Relaxed structures from a DFT study of S on Mo's site in free-standing monolayer 2H-MoS2

They can include metastable forms and reference structures, such as a clean host or a free molecule. Learned potentials proposed many of the starting structures, and made any amorphous part.

A slab (Mo35S73, charge -2, net moment 2 μB), relaxed in HSE06:
108
Lattice="18.902 0 0 -9.451 16.3696 0 0 0 19" pbc="T T F"
S -0.088 1.933 7.927
S -1.595 4.617 7.935
S 1.575 4.563 7.949
S -3.158 7.3 7.949
S 0.004 7.288 7.948
S -4.714 10.008 7.949
S -1.562 9.996 7.948
S 1.578 9.993 7.948
S 4.719 9.991 7.949
S -6.259 12.731 7.946
S -3.109 12.706 7.948
S 0.015 12.712 7.946
S 3.137 12.709 7.946
S -4.604 15.405 7.9
S -1.531 15.44 7.947
S 1.572 15.442 7.947
S 4.674 15.435 7.948
S 3.15 1.799 7.965
S 6.314 1.808 7.958
S 9.456 1.815 7.953
S 12.591 1.815 7.953
S 15.733 1.801 7.969
S 4.727 4.537 7.954
S 7.878 4.548 7.955
S 11.024 4.554 7.954
S 14.17 4.555 7.957
S 3.153 7.271 7.952
S 6.305 7.276 7.954
S 9.453 7.287 7.954
S 12.598 7.288 7.954
S 7.88 10.017 7.956
S 11.032 10.026 7.958
S 6.27 12.709 7.952
S 9.446 12.778 7.968
S 7.774 15.424 7.963
S -7.803 15.485 7.987
S 0.574 0.449 9.5
Mo 4.737 2.72 9.5
Mo 7.884 2.724 9.5
Mo 11.023 2.731 9.5
Mo 14.158 2.728 9.5
Mo 1.537 2.768 9.5
Mo 17.256 2.836 9.5
Mo -3.162 5.496 9.5
Mo -0.001 5.484 9.5
Mo 3.151 5.458 9.5
Mo 6.302 5.456 9.5
Mo 9.451 5.465 9.5
Mo 12.596 5.468 9.5
Mo -4.726 8.2 9.5
Mo -1.572 8.191 9.5
Mo 1.578 8.184 9.5
Mo 4.724 8.178 9.5
Mo 7.879 8.192 9.5
Mo 11.026 8.2 9.5
Mo -6.274 10.919 9.5
Mo -3.128 10.899 9.5
Mo 0.009 10.9 9.5
Mo 3.144 10.897 9.5
Mo 6.282 10.897 9.5
Mo 9.454 10.939 9.5
Mo -7.82 13.623 9.5
Mo -4.661 13.624 9.5
Mo -1.542 13.621 9.5
Mo 1.574 13.622 9.5
Mo 4.69 13.618 9.5
Mo 7.826 13.639 9.5
Mo -6.077 16.284 9.5
Mo -3.092 16.339 9.5
Mo 6.241 16.325 9.5
Mo 0.017 16.358 9.5
Mo 3.12 16.355 9.5
S 3.151 1.799 11.035
S 6.314 1.808 11.042
S 9.456 1.815 11.046
S 12.591 1.815 11.046
S 15.733 1.801 11.031
S 4.727 4.537 11.045
S 7.878 4.548 11.045
S 11.024 4.554 11.045
S 14.17 4.555 11.043
S 3.153 7.271 11.048
S 6.305 7.276 11.045
S 9.453 7.287 11.046
S 12.598 7.288 11.046
S 7.88 10.017 11.044
S 11.032 10.026 11.042
S 6.27 12.709 11.047
S 9.446 12.778 11.032
S 7.774 15.424 11.036
S -7.803 15.485 11.013
S -0.088 1.933 11.073
S -1.595 4.617 11.065
S 1.575 4.563 11.051
S -3.158 7.3 11.051
S 0.004 7.288 11.052
S -4.714 10.008 11.051
S -1.562 9.996 11.052
S 1.578 9.993 11.051
S 4.719 9.991 11.051
S -6.259 12.731 11.054
S -3.109 12.706 11.051
S 0.015 12.712 11.053
S 3.137 12.709 11.053
S -4.603 15.405 11.1
S -1.531 15.44 11.052
S 1.572 15.442 11.053
S 4.674 15.435 11.052

A slab (Mo35S73, charge -2), relaxed in HSE06:
108
Lattice="18.902 0 0 -9.451 16.3696 0 0 0 19" pbc="T T F"
S -0.025 1.881 7.937
S -1.577 4.586 7.933
S -3.15 7.29 7.946
S -0.002 7.292 7.947
S 3.147 7.286 7.949
S -4.718 10.006 7.947
S -1.577 10.009 7.946
S 1.565 10.007 7.946
S 4.712 10.006 7.947
S -6.274 12.72 7.935
S -3.143 12.731 7.947
S -0.008 12.731 7.946
S 3.128 12.725 7.944
S -7.842 15.417 7.939
S 7.796 15.421 7.929
S -1.574 15.461 7.949
S 1.564 15.456 7.946
S 3.15 1.825 7.952
S 6.302 1.826 7.952
S 9.453 1.823 7.951
S 12.603 1.819 7.952
S 15.753 1.799 7.965
S 1.576 4.577 7.95
S 4.727 4.554 7.952
S 7.879 4.555 7.951
S 11.031 4.553 7.951
S 14.185 4.553 7.953
S 6.3 7.284 7.951
S 9.454 7.286 7.951
S 12.605 7.283 7.95
S 7.872 10.014 7.953
S 11.031 10.016 7.954
S 6.275 12.727 7.955
S 9.429 12.751 7.965
S 4.702 15.449 7.954
S -4.706 15.455 7.951
Mo 6.309 0.004 9.499
Mo 9.447 0.001 9.496
S 0.619 0.366 9.494
Mo 4.73 2.737 9.5
Mo 7.878 2.735 9.497
Mo 11.026 2.733 9.496
Mo 14.179 2.731 9.497
Mo -1.612 2.801 9.5
Mo 1.569 2.785 9.502
Mo -3.143 5.483 9.497
Mo 0 5.483 9.499
Mo 3.152 5.472 9.498
Mo 6.302 5.464 9.497
Mo 9.455 5.464 9.496
Mo 12.606 5.464 9.496
Mo -4.72 8.194 9.496
Mo -1.577 8.198 9.496
Mo 1.569 8.195 9.497
Mo 4.719 8.19 9.497
Mo 7.875 8.192 9.497
Mo 11.03 8.193 9.496
Mo -6.279 10.915 9.498
Mo -3.146 10.914 9.497
Mo -0.007 10.915 9.496
Mo 3.133 10.91 9.496
Mo 6.277 10.907 9.497
Mo 9.449 10.922 9.498
Mo -7.839 13.583 9.502
Mo -4.709 13.637 9.5
Mo -1.575 13.641 9.497
Mo 1.559 13.637 9.496
Mo 4.69 13.627 9.497
Mo 7.845 13.633 9.5
Mo -6.262 16.346 9.503
Mo 3.128 16.36 9.497
Mo 6.271 16.356 9.5
S 6.304 1.827 11.045
S 9.453 1.823 11.042
S 12.602 1.819 11.041
S 15.751 1.799 11.033
S 1.576 4.58 11.049
S 4.728 4.556 11.045
S 7.88 4.556 11.043
S 11.031 4.553 11.041
S 14.183 4.554 11.04
S -3.15 7.291 11.047
S -0.003 7.294 11.047
S 3.147 7.288 11.045
S 6.3 7.285 11.042
S 9.454 7.285 11.042
S 12.604 7.282 11.042
S -4.717 10.004 11.047
S -1.576 10.009 11.047
S 1.565 10.008 11.046
S 4.711 10.006 11.046
S 7.871 10.013 11.042
S 11.031 10.014 11.041
S -3.141 12.729 11.048
S -0.007 12.731 11.046
S 3.127 12.724 11.049
S 6.273 12.725 11.041
S 9.428 12.749 11.035
S 4.7 15.448 11.041
S -4.703 15.454 11.049
S -1.572 15.461 11.045
S 1.564 15.456 11.046
S 3.15 1.826 11.051
S -0.026 1.887 11.068
S -1.579 4.588 11.064
S -6.273 12.717 11.064
S -7.838 15.414 11.067
S 7.794 15.42 11.071

A slab (Mo35S73, charge +2), relaxed in rev-vdW-DF2:
108
Lattice="19.0201 0 0 -9.5101 16.4719 0 0 0 19" pbc="T T F"
S 6.365 1.846 7.929
S 9.519 1.841 7.927
S 12.688 1.839 7.933
S -0.045 1.948 7.933
S 3.213 1.858 7.916
S -1.587 4.632 7.936
S 1.61 4.607 7.937
S 4.78 4.594 7.936
S 7.94 4.588 7.932
S 11.103 4.581 7.935
S 14.267 4.565 7.947
S -3.172 7.321 7.938
S 0.006 7.331 7.941
S 3.18 7.328 7.94
S 6.348 7.326 7.94
S 9.514 7.323 7.934
S 12.684 7.317 7.928
S 4.742 10.05 7.943
S -4.747 10.051 7.922
S -1.583 10.06 7.93
S 1.581 10.058 7.937
S 7.918 10.061 7.933
S 11.092 10.059 7.921
S 6.259 12.742 7.923
S -6.282 12.778 7.898
S -3.153 12.805 7.921
S -0.006 12.803 7.928
S 3.143 12.792 7.933
S 9.504 12.832 7.917
S -7.831 15.487 7.91
S 4.718 15.532 7.934
S -4.716 15.569 7.919
S -1.576 15.56 7.921
S 1.569 15.551 7.926
S 15.875 1.795 7.991
S 7.811 15.459 7.969
Mo 3.235 0.015 9.494
Mo 6.362 0.01 9.497
Mo 9.507 0.006 9.494
Mo 12.649 0.004 9.496
S 0.64 0.371 9.483
Mo 11.1 2.749 9.502
Mo 14.268 2.736 9.522
Mo -1.599 2.839 9.524
Mo 1.631 2.793 9.504
Mo 4.787 2.764 9.503
Mo 7.942 2.758 9.501
Mo -3.174 5.501 9.516
Mo 0.013 5.507 9.514
Mo 3.191 5.504 9.51
Mo 6.36 5.499 9.509
Mo 9.52 5.496 9.504
Mo 12.684 5.496 9.507
Mo -1.587 8.238 9.508
Mo 1.59 8.236 9.512
Mo 4.76 8.231 9.516
Mo 7.931 8.24 9.507
Mo 11.102 8.237 9.498
Mo 14.263 8.233 9.501
Mo -6.331 10.97 9.485
Mo -3.168 10.976 9.495
Mo -0.006 10.977 9.504
Mo 3.156 10.97 9.511
Mo 6.328 10.954 9.517
Mo 9.506 10.989 9.485
Mo -7.85 13.668 9.474
Mo -4.734 13.728 9.487
Mo -1.582 13.729 9.495
Mo 1.568 13.719 9.502
Mo 4.712 13.702 9.51
Mo 7.823 13.691 9.452
Mo 6.257 16.4 9.571
S 9.502 12.849 11.018
S 3.21 1.848 11.085
S 6.366 1.84 11.072
S 9.517 1.835 11.07
S 12.671 1.829 11.078
S 15.866 1.824 11.092
S -0.019 1.931 11.076
S -1.583 4.639 11.102
S 1.613 4.598 11.084
S 4.781 4.588 11.079
S 7.943 4.583 11.078
S 11.1 4.579 11.074
S 14.258 4.577 11.083
S -3.178 7.332 11.08
S 0.003 7.335 11.083
S 3.178 7.325 11.087
S 6.356 7.324 11.083
S 9.522 7.326 11.073
S 12.68 7.326 11.076
S -4.755 10.062 11.065
S -1.591 10.068 11.075
S 1.574 10.063 11.082
S 4.743 10.054 11.087
S 7.941 10.069 11.077
S 11.092 10.072 11.058
S -6.293 12.781 11.063
S -3.161 12.809 11.063
S -0.012 12.809 11.073
S 3.137 12.796 11.082
S 6.3 12.788 11.084
S -7.861 15.46 11.054
S 4.648 15.523 11.096
S 7.771 15.502 11.065
S -4.72 15.559 11.066
S -1.576 15.56 11.068
S 1.562 15.554 11.069

A slab (Mo80S163, charge +2), relaxed in r2SCAN+rVV10:
243
Lattice="28.5506 0 0 -14.2753 24.7256 0 0 0 19" pbc="T T F"
S 9.538 1.844 7.937
S 12.7 1.84 7.936
S 15.863 1.837 7.935
S 19.028 1.837 7.937
S 22.206 1.839 7.945
S 3.217 1.863 7.929
S 6.378 1.852 7.939
S 4.789 4.603 7.946
S 7.955 4.596 7.942
S 11.119 4.59 7.94
S 14.283 4.587 7.938
S 17.451 4.586 7.939
S 20.621 4.585 7.948
S 6.363 7.341 7.948
S 9.532 7.338 7.946
S 12.7 7.334 7.943
S 15.867 7.331 7.942
S 19.035 7.33 7.944
S 11.111 10.078 7.948
S 14.28 10.077 7.945
S 17.45 10.075 7.942
S 20.62 10.072 7.946
S -6.344 12.817 7.943
S -3.174 12.816 7.948
S 12.691 12.819 7.947
S 15.862 12.817 7.942
S 19.034 12.817 7.941
S -7.928 15.558 7.936
S -4.759 15.563 7.94
S -1.589 15.562 7.944
S 1.581 15.56 7.947
S 14.272 15.561 7.944
S 17.447 15.56 7.934
S -9.505 18.298 7.929
S -6.338 18.31 7.933
S -3.173 18.311 7.937
S -0.007 18.309 7.94
S 3.16 18.304 7.944
S 6.325 18.296 7.947
S 12.676 18.302 7.941
S 15.854 18.307 7.93
S -11.043 21.03 7.913
S 4.735 21.049 7.938
S 7.887 21.033 7.94
S 11.012 20.984 7.932
S -7.906 21.062 7.93
S -4.749 21.064 7.933
S -1.586 21.061 7.935
S 1.576 21.056 7.937
S 14.269 21.084 7.932
S -12.609 23.747 7.933
S -9.472 23.826 7.93
S -6.32 23.819 7.933
S -3.162 23.814 7.934
S -0.002 23.811 7.934
S 3.157 23.807 7.933
S 6.312 23.8 7.936
S 9.461 23.78 7.942
S 25.405 1.799 8.002
S -0.042 1.936 7.957
S -1.588 4.641 7.956
S 1.614 4.615 7.95
S 23.791 4.571 7.962
S -3.178 7.338 7.959
S 0.009 7.344 7.957
S 3.19 7.345 7.951
S 22.206 7.328 7.95
S -4.761 10.075 7.951
S -1.586 10.076 7.953
S 1.592 10.079 7.953
S 4.767 10.081 7.952
S 7.941 10.081 7.95
S -0.002 12.817 7.95
S 3.173 12.819 7.952
S 6.346 12.818 7.953
S 9.519 12.82 7.952
S 4.751 15.559 7.95
S 7.923 15.554 7.953
S 11.098 15.558 7.951
S 9.491 18.284 7.952
S 12.55 23.698 7.951
Mo 12.573 21.943 9.446
Mo 3.242 0.015 9.493
Mo 6.377 0.013 9.493
Mo 9.534 0.01 9.493
Mo 12.694 0.006 9.492
Mo 15.855 0.002 9.491
Mo 19.013 0 9.49
Mo 22.163 -0.002 9.493
S 0.648 0.374 9.499
Mo 20.614 2.747 9.499
Mo 23.791 2.736 9.519
Mo -1.593 2.843 9.525
Mo 1.634 2.8 9.506
Mo 4.797 2.769 9.5
Mo 7.958 2.763 9.497
Mo 11.119 2.756 9.495
Mo 14.282 2.754 9.493
Mo 17.446 2.753 9.494
Mo -3.18 5.512 9.519
Mo 0.019 5.517 9.516
Mo 3.2 5.516 9.507
Mo 6.372 5.51 9.503
Mo 9.537 5.506 9.5
Mo 12.701 5.503 9.498
Mo 15.867 5.499 9.497
Mo 19.033 5.499 9.5
Mo 22.205 5.499 9.509
Mo 11.116 8.248 9.503
Mo 14.283 8.246 9.501
Mo 17.45 8.246 9.5
Mo 20.619 8.242 9.504
Mo 23.785 8.248 9.511
Mo -1.586 8.25 9.514
Mo 1.599 8.252 9.511
Mo 4.776 8.252 9.508
Mo 7.947 8.251 9.506
Mo -6.348 10.991 9.504
Mo -3.175 10.989 9.508
Mo 0.001 10.989 9.51
Mo 3.177 10.991 9.51
Mo 6.353 10.99 9.509
Mo 9.526 10.991 9.508
Mo 12.696 10.991 9.504
Mo 15.866 10.989 9.501
Mo 19.034 10.989 9.5
Mo -7.931 13.733 9.497
Mo -4.761 13.735 9.5
Mo -1.59 13.735 9.504
Mo 1.583 13.732 9.507
Mo 4.757 13.732 9.509
Mo 7.93 13.729 9.511
Mo 11.107 13.732 9.508
Mo 14.279 13.733 9.501
Mo 17.448 13.735 9.497
Mo -6.346 16.482 9.493
Mo -3.176 16.481 9.497
Mo -0.006 16.48 9.501
Mo 3.163 16.477 9.505
Mo 6.334 16.471 9.509
Mo 9.507 16.465 9.512
Mo 12.686 16.478 9.503
Mo 15.865 16.481 9.492
Mo 19.036 16.475 9.49
Mo -11.092 19.215 9.481
Mo -7.923 19.227 9.487
Mo -4.757 19.232 9.491
Mo -1.591 19.23 9.494
Mo 1.576 19.226 9.497
Mo 4.741 19.221 9.501
Mo 7.904 19.209 9.506
Mo 11.08 19.194 9.509
Mo 14.265 19.236 9.482
Mo -12.61 21.924 9.475
Mo 9.459 21.944 9.501
Mo -9.488 21.983 9.484
Mo -6.329 21.985 9.489
Mo -3.168 21.981 9.491
Mo -0.005 21.979 9.492
Mo 3.156 21.975 9.493
Mo 6.312 21.965 9.497
Mo 11.015 24.643 9.555
S 15.862 1.834 11.049
S -9.509 18.304 11.042
S -6.343 18.314 11.047
S 15.855 18.318 11.039
S -11.05 21.03 11.044
S -7.911 21.061 11.043
S -4.751 21.064 11.048
S -1.588 21.063 11.05
S 14.262 21.102 10.999
S -12.621 23.722 11.042
S 12.523 23.745 11.05
S -9.472 23.816 11.049
S -6.32 23.816 11.05
S -3.161 23.813 11.049
S -0.002 23.812 11.049
S 3.157 23.809 11.049
S 6.305 23.803 11.05
S 6.381 1.846 11.054
S 9.539 1.84 11.053
S 12.701 1.837 11.051
S 19.023 1.832 11.051
S 22.189 1.827 11.06
S 25.395 1.815 11.069
S -0.014 1.933 11.066
S 3.222 1.854 11.07
S -1.584 4.647 11.087
S 1.623 4.609 11.069
S 4.793 4.597 11.061
S 7.958 4.591 11.059
S 11.121 4.585 11.055
S 14.284 4.583 11.054
S 17.448 4.581 11.055
S 20.613 4.579 11.058
S 23.782 4.577 11.071
S -3.181 7.345 11.072
S 0.012 7.347 11.071
S 3.193 7.342 11.067
S 6.366 7.337 11.064
S 9.534 7.334 11.061
S 12.702 7.331 11.058
S 15.867 7.328 11.057
S 19.031 7.328 11.059
S 22.199 7.33 11.066
S -4.765 10.08 11.065
S -1.587 10.081 11.068
S 1.592 10.081 11.068
S 4.768 10.08 11.067
S 7.943 10.078 11.065
S 11.114 10.075 11.063
S 14.283 10.075 11.059
S 17.45 10.075 11.059
S 20.617 10.075 11.06
S -6.348 12.823 11.058
S -3.177 12.823 11.061
S -0.004 12.822 11.064
S 3.171 12.821 11.066
S 6.345 12.817 11.068
S 9.522 12.819 11.066
S 12.697 12.819 11.062
S 15.866 12.82 11.057
S 19.033 12.821 11.055
S -7.931 15.565 11.05
S -4.763 15.569 11.053
S -1.592 15.568 11.057
S 1.577 15.565 11.061
S 4.747 15.562 11.065
S 7.921 15.556 11.069
S 11.106 15.56 11.065
S 14.282 15.566 11.054
S 17.449 15.567 11.051
S -3.176 18.315 11.051
S -0.009 18.314 11.054
S 3.157 18.31 11.058
S 6.321 18.301 11.064
S 9.493 18.291 11.066
S 12.696 18.311 11.057
S 7.884 21.039 11.062
S 11.05 21.028 11.059
S 1.574 21.06 11.052
S 4.732 21.055 11.055
S 9.404 23.77 11.07

A slab (Mo35S73, charge +1, net moment 1 μB), relaxed in rev-vdW-DF2:
108
Lattice="19.0201 0 0 -9.5101 16.4719 0 0 0 19" pbc="T T F"
S 3.203 1.849 7.92
S 6.363 1.841 7.93
S 9.52 1.836 7.931
S 12.682 1.831 7.929
S 15.867 1.811 7.948
S -0.029 1.937 7.928
S -1.588 4.631 7.921
S 1.606 4.606 7.927
S 4.776 4.589 7.93
S 7.94 4.584 7.929
S 11.102 4.579 7.931
S 14.265 4.574 7.932
S -3.174 7.33 7.929
S 0.003 7.335 7.929
S 3.176 7.328 7.928
S 6.35 7.326 7.93
S 9.517 7.324 7.931
S 12.682 7.321 7.929
S -4.749 10.057 7.929
S -1.587 10.065 7.929
S 1.577 10.063 7.928
S 4.742 10.054 7.928
S 7.927 10.067 7.929
S 11.094 10.067 7.933
S -6.293 12.781 7.922
S -3.157 12.807 7.929
S -0.007 12.806 7.928
S 3.142 12.795 7.926
S 6.288 12.771 7.925
S 9.502 12.834 7.948
S -7.849 15.478 7.929
S 4.694 15.532 7.925
S 7.805 15.487 7.937
S -4.718 15.559 7.926
S -1.576 15.558 7.928
S 1.568 15.551 7.928
Mo 3.236 0.003 9.5
Mo 6.361 0.008 9.5
Mo 9.508 0.003 9.5
S 0.639 0.37 9.501
Mo 11.102 2.749 9.5
Mo 14.269 2.738 9.499
Mo -1.602 2.827 9.499
Mo 1.62 2.8 9.5
Mo 4.783 2.761 9.5
Mo 7.941 2.755 9.5
Mo -3.175 5.508 9.5
Mo 0.01 5.511 9.5
Mo 3.188 5.505 9.5
Mo 6.357 5.499 9.5
Mo 9.519 5.496 9.5
Mo 12.684 5.494 9.5
Mo -4.755 8.236 9.5
Mo -1.587 8.24 9.5
Mo 1.588 8.238 9.5
Mo 4.757 8.232 9.5
Mo 7.932 8.24 9.5
Mo 11.1 8.237 9.5
Mo -6.327 10.968 9.5
Mo -3.168 10.977 9.5
Mo -0.006 10.978 9.5
Mo 3.156 10.971 9.5
Mo 6.323 10.956 9.499
Mo 9.506 10.987 9.5
Mo -7.863 13.669 9.5
Mo -4.733 13.725 9.5
Mo -1.582 13.727 9.5
Mo 1.569 13.719 9.5
Mo 4.714 13.703 9.499
Mo 7.843 13.711 9.498
Mo 6.286 16.407 9.497
Mo 3.14 16.47 9.499
S 15.867 1.81 11.05
S 3.203 1.849 11.08
S 6.363 1.841 11.07
S 9.52 1.836 11.069
S 12.682 1.831 11.07
S -0.029 1.937 11.072
S -1.588 4.631 11.078
S 1.606 4.606 11.073
S 4.776 4.589 11.07
S 7.94 4.584 11.071
S 11.102 4.579 11.069
S 14.265 4.573 11.067
S -3.174 7.33 11.072
S 0.003 7.334 11.071
S 3.176 7.328 11.072
S 6.35 7.326 11.069
S 9.517 7.324 11.069
S 12.681 7.321 11.071
S -4.749 10.057 11.072
S -1.587 10.065 11.072
S 1.577 10.063 11.071
S 4.742 10.054 11.071
S 7.926 10.067 11.07
S 11.093 10.067 11.067
S -6.294 12.781 11.079
S -3.157 12.807 11.071
S -0.007 12.806 11.072
S 3.143 12.796 11.073
S 6.289 12.771 11.072
S 9.501 12.834 11.05
S -7.848 15.478 11.071
S 4.695 15.532 11.072
S 7.808 15.488 11.056
S -4.718 15.559 11.074
S -1.576 15.558 11.072
S 1.568 15.551 11.071

A slab (Mo80S163, charge +1, net moment 1 μB), relaxed in r2SCAN+rVV10:
243
Lattice="28.5506 0 0 -14.2753 24.7256 0 0 0 19" pbc="T T F"
S 6.375 1.846 7.944
S 9.536 1.84 7.945
S 12.699 1.837 7.946
S 15.863 1.834 7.946
S 19.029 1.833 7.946
S 22.2 1.829 7.944
S -0.025 1.934 7.944
S 3.212 1.855 7.933
S -1.589 4.642 7.938
S 1.612 4.616 7.941
S 4.786 4.597 7.944
S 7.953 4.591 7.945
S 11.118 4.587 7.946
S 14.283 4.584 7.946
S 17.45 4.582 7.946
S 20.619 4.581 7.946
S 23.79 4.577 7.947
S -3.18 7.346 7.944
S 0.008 7.349 7.945
S 3.188 7.344 7.945
S 6.362 7.338 7.945
S 9.531 7.335 7.946
S 12.699 7.332 7.946
S 15.867 7.33 7.946
S 19.034 7.328 7.946
S 22.203 7.329 7.946
S -4.762 10.08 7.946
S -1.587 10.081 7.946
S 1.59 10.082 7.945
S 4.766 10.08 7.946
S 7.94 10.079 7.946
S 11.112 10.078 7.946
S 14.281 10.076 7.946
S 17.45 10.075 7.946
S 20.619 10.074 7.946
S -6.345 12.82 7.946
S -3.175 12.822 7.946
S -0.003 12.821 7.946
S 3.171 12.821 7.946
S 6.344 12.819 7.946
S 9.52 12.82 7.946
S 12.693 12.821 7.946
S 15.864 12.82 7.946
S 19.034 12.819 7.946
S -7.927 15.561 7.946
S -4.759 15.565 7.946
S -1.59 15.566 7.946
S 1.579 15.564 7.946
S 4.749 15.561 7.946
S 7.921 15.557 7.945
S 11.101 15.563 7.946
S 14.277 15.565 7.946
S 17.449 15.564 7.945
S -9.504 18.299 7.944
S -6.339 18.31 7.945
S -3.173 18.313 7.946
S -0.007 18.311 7.946
S 3.158 18.307 7.945
S 6.323 18.3 7.944
S 9.491 18.29 7.943
S 12.684 18.309 7.944
S 15.859 18.312 7.947
S -11.052 21.029 7.937
S 7.887 21.037 7.94
S 11.04 21.013 7.942
S -7.908 21.059 7.945
S -4.749 21.062 7.945
S -1.587 21.061 7.946
S 1.575 21.058 7.946
S 4.734 21.051 7.944
S -12.618 23.739 7.948
S 12.552 23.73 7.942
S -9.472 23.814 7.94
S -6.321 23.815 7.944
S -3.162 23.813 7.946
S -0.002 23.81 7.946
S 3.157 23.807 7.945
S 6.31 23.8 7.943
S 9.442 23.779 7.942
S 25.396 1.81 7.966
S 14.265 21.085 7.964
Mo 3.243 0.005 9.5
Mo 6.374 0.01 9.501
Mo 9.533 0.008 9.502
Mo 12.694 0.005 9.503
Mo 15.856 0.002 9.503
Mo 19.014 -0.002 9.502
S 0.65 0.371 9.499
Mo 20.617 2.748 9.501
Mo 23.793 2.738 9.5
Mo -1.596 2.834 9.5
Mo 1.625 2.805 9.5
Mo 4.793 2.767 9.501
Mo 7.954 2.759 9.502
Mo 11.117 2.755 9.503
Mo 14.281 2.753 9.503
Mo 17.447 2.751 9.502
Mo -3.181 5.519 9.501
Mo 0.015 5.522 9.501
Mo 3.196 5.515 9.501
Mo 6.367 5.508 9.502
Mo 9.534 5.504 9.503
Mo 12.7 5.501 9.503
Mo 15.867 5.499 9.503
Mo 19.035 5.497 9.502
Mo 22.205 5.497 9.502
Mo 7.945 8.25 9.503
Mo 11.114 8.248 9.503
Mo 14.283 8.246 9.503
Mo 17.451 8.245 9.503
Mo 20.62 8.244 9.503
Mo -4.765 8.251 9.502
Mo -1.586 8.253 9.502
Mo 1.597 8.254 9.502
Mo 4.773 8.251 9.502
Mo -6.347 10.991 9.503
Mo -3.175 10.992 9.503
Mo 0.001 10.992 9.503
Mo 3.176 10.992 9.503
Mo 6.351 10.991 9.503
Mo 9.525 10.992 9.503
Mo 12.696 10.992 9.503
Mo 15.865 10.991 9.503
Mo 19.034 10.989 9.503
Mo -7.93 13.733 9.503
Mo -4.76 13.735 9.503
Mo -1.589 13.735 9.503
Mo 1.583 13.734 9.503
Mo 4.756 13.732 9.503
Mo 7.929 13.731 9.503
Mo 11.106 13.734 9.502
Mo 14.278 13.736 9.502
Mo 17.449 13.735 9.503
Mo -9.512 16.474 9.502
Mo -6.343 16.48 9.503
Mo -3.175 16.482 9.503
Mo -0.006 16.48 9.503
Mo 3.163 16.477 9.503
Mo 6.333 16.472 9.502
Mo 9.505 16.468 9.502
Mo 12.688 16.481 9.501
Mo 15.863 16.481 9.502
Mo -11.087 19.212 9.501
Mo -7.921 19.225 9.502
Mo -4.757 19.23 9.503
Mo -1.59 19.23 9.503
Mo 1.576 19.226 9.503
Mo 4.74 19.22 9.502
Mo 7.904 19.211 9.501
Mo 11.076 19.196 9.5
Mo 14.267 19.233 9.5
Mo -12.622 21.923 9.499
Mo 9.461 21.945 9.5
Mo -9.488 21.978 9.5
Mo -6.329 21.982 9.502
Mo -3.168 21.98 9.503
Mo -0.005 21.978 9.503
Mo 3.156 21.974 9.502
Mo 6.314 21.965 9.501
Mo 12.594 21.961 9.5
Mo 11.043 24.649 9.498
Mo 7.888 24.719 9.501
S 25.398 1.809 11.033
S 14.265 21.086 11.034
S 6.374 1.846 11.058
S 9.536 1.84 11.059
S 12.699 1.837 11.06
S 15.863 1.834 11.059
S 19.03 1.832 11.057
S 22.201 1.829 11.058
S -0.026 1.933 11.055
S 3.211 1.855 11.067
S -1.589 4.64 11.063
S 1.612 4.614 11.06
S 4.786 4.597 11.058
S 7.952 4.591 11.059
S 11.117 4.587 11.06
S 14.283 4.584 11.06
S 17.45 4.582 11.059
S 20.619 4.58 11.057
S 23.79 4.576 11.055
S -3.18 7.345 11.059
S 0.008 7.348 11.058
S 3.188 7.343 11.059
S 6.361 7.338 11.059
S 9.531 7.335 11.06
S 12.699 7.332 11.06
S 15.867 7.33 11.06
S 19.035 7.328 11.059
S 22.203 7.328 11.058
S -4.762 10.079 11.06
S -1.587 10.08 11.058
S 1.59 10.081 11.059
S 4.766 10.08 11.059
S 7.94 10.079 11.06
S 11.111 10.078 11.06
S 14.281 10.076 11.06
S 17.45 10.075 11.06
S 20.619 10.074 11.059
S -6.345 12.82 11.06
S -3.175 12.821 11.06
S -0.002 12.821 11.06
S 3.171 12.82 11.06
S 6.345 12.819 11.06
S 9.52 12.821 11.059
S 12.693 12.822 11.059
S 15.864 12.821 11.059
S 19.034 12.82 11.059
S -7.928 15.562 11.06
S -4.759 15.566 11.06
S -1.59 15.566 11.06
S 1.579 15.564 11.06
S 4.749 15.561 11.06
S 7.921 15.557 11.06
S 11.102 15.564 11.057
S 14.276 15.566 11.057
S 17.448 15.565 11.059
S -9.504 18.3 11.059
S -6.34 18.311 11.06
S -3.173 18.313 11.06
S -0.007 18.311 11.06
S 3.159 18.307 11.06
S 6.324 18.3 11.06
S 9.492 18.291 11.059
S 12.684 18.31 11.057
S 15.858 18.314 11.054
S -11.053 21.03 11.063
S 7.888 21.038 11.062
S 11.04 21.013 11.058
S -7.909 21.059 11.058
S -4.75 21.062 11.059
S -1.587 21.061 11.06
S 1.575 21.058 11.06
S 4.735 21.052 11.06
S -12.618 23.739 11.051
S 12.554 23.73 11.055
S -9.473 23.814 11.06
S -6.322 23.815 11.059
S -3.163 23.813 11.059
S -0.001 23.811 11.06
S 3.158 23.807 11.06
S 6.311 23.8 11.059
S 9.444 23.779 11.058
